Relaxed surfaces of NaPt2Be2 (I4/mmm)

Miller indices refer to the conventional cell with roughly a = 3.9 Å, c = 10.0 Å. A slab's termination, or an adsorbate's site, needn't be the most stable one. Unless it was free, the lattice is the bulk crystal's, which may come from another functional.

A (001) slab (12 Be, 6 Na and 12 Pt atoms), relaxed in LDA:
30
Lattice="5.5669 0 0 0 5.5669 0 0 0 28.8857" pbc="T T F"
Na 0 0 7.595
Be 2.783 0 8.836
Be 0 2.783 8.838
Pt 1.4 1.4 9.756
Pt 4.167 1.4 9.756
Pt 1.4 4.167 9.756
Pt 4.167 4.167 9.756
Be 0 0 10.774
Be 2.783 2.783 10.827
Na 2.783 0 12.118
Na 0 2.783 12.122
Be 0 0 13.421
Be 2.783 2.783 13.381
Pt 1.397 1.392 14.443
Pt 4.17 1.392 14.443
Pt 1.397 4.175 14.443
Pt 4.17 4.175 14.443
Be 2.783 0 15.505
Be 0 2.783 15.464
Na 0 0 16.764
Na 2.783 2.783 16.767
Be 2.783 0 18.059
Be 0 2.783 18.112
Pt 1.4 1.384 19.13
Pt 4.167 1.384 19.13
Pt 1.4 4.183 19.13
Pt 4.167 4.183 19.13
Be 0 0 20.048
Be 2.783 2.783 20.05
Na 0 2.783 21.29

A (001) slab (6 Be, 3 Na and 6 Pt atoms), relaxed in LDA with the first 5 atoms held:
15
Lattice="3.9364 0 0 0 3.9364 0 0 0 27.5626" pbc="T T F"
Na 1.968 1.968 12.099
Be 0 0 13.422
Pt 1.968 0 14.443
Pt 0 1.968 14.443
Be 1.968 1.968 15.464
Na 0 0 7.537
Be 1.968 1.968 8.78
Pt 1.968 0 9.735
Pt 0 1.968 9.735
Be 0 0 10.789
Na 0 0 16.789
Be 1.968 1.968 18.128
Pt 1.968 0 19.132
Pt 0 1.968 19.132
Be 0 0 20.074
